Relaxed surfaces of Rb2TaHf5N9 (Cm)

Miller indices refer to the conventional cell with roughly a = 5.6 Å, b = 9.7 Å, c = 9.5 Å, beta = 89.9°. A slab's termination, or an adsorbate's site, needn't be the most stable one. Unless it was free, the lattice is the bulk crystal's, which may come from another functional.

A (001) slab (10 Hf, 18 N, 4 Rb and 2 Ta atoms), relaxed in r2SCAN with the first 20 atoms held:
34
Lattice="5.5986 0 0 -2.7977 4.8494 0 0 0 34.8524" pbc="T T F"
N 2.777 1.599 12.666
N -0.003 3.205 12.666
N 2.797 4.843 12.667
Hf 4.664 1.594 14.156
Hf 1.859 3.219 14.156
Hf -0.95 4.837 14.156
N 0.931 1.613 15.068
N 3.731 3.204 15.063
N 0.911 4.833 15.063
Rb 2.796 1.6 17.426
Rb -0.011 3.221 17.426
N 1.82 0.036 19.854
N -0.878 1.595 19.854
N 1.804 3.124 19.854
Ta 0.913 1.581 20.713
Hf 3.714 3.206 20.8
Hf 0.92 4.819 20.8
N 2.769 1.585 22.142
N -0.011 3.191 22.142
N 2.789 4.829 22.143
Rb -0.04 3.269 8.234
N 1.828 0.032 10.382
N -0.854 1.614 10.379
N 1.8 3.148 10.379
Ta 0.932 1.589 11.236
Hf 3.713 3.213 11.328
Hf 0.93 4.842 11.328
Hf 4.671 1.586 23.638
Hf 1.843 3.21 23.639
Hf -0.954 4.809 23.639
N 0.941 1.585 24.539
N 3.707 3.182 24.533
N 0.909 4.838 24.533
Rb 2.794 1.585 26.665

A (001) slab (10 Hf, 18 N, 4 Rb and 2 Ta atoms), relaxed in r2SCAN with the first 14 atoms held:
34
Lattice="5.5986 0 0 -2.7977 4.8494 0 0 0 32.4245" pbc="T T F"
N 0.931 1.613 12.64
N 3.731 3.204 12.635
N 0.911 4.833 12.635
Rb 2.796 1.6 14.998
Rb -0.011 3.221 14.998
N 1.82 0.036 17.426
N -0.878 1.595 17.426
N 1.804 3.124 17.426
Ta 0.913 1.581 18.285
Hf 3.714 3.206 18.372
Hf 0.92 4.819 18.372
N 2.769 1.585 19.714
N -0.011 3.191 19.714
N 2.789 4.829 19.716
N 1.815 0.054 8.029
N -0.86 1.599 8.029
N 1.817 3.146 8.027
Ta 0.926 1.603 8.802
Hf 3.725 3.215 8.83
Hf 0.923 4.833 8.83
N 2.786 1.6 10.283
N -0.007 3.213 10.283
N 2.793 4.835 10.29
Hf 4.662 1.593 11.689
Hf 1.861 3.222 11.689
Hf -0.95 4.834 11.689
Hf 4.658 1.579 21.184
Hf 1.853 3.208 21.184
Hf -0.96 4.824 21.184
N 0.927 1.604 22.119
N 3.726 3.186 22.116
N 0.897 4.82 22.116
Rb 2.786 1.59 24.381
Rb -0.015 3.208 24.381
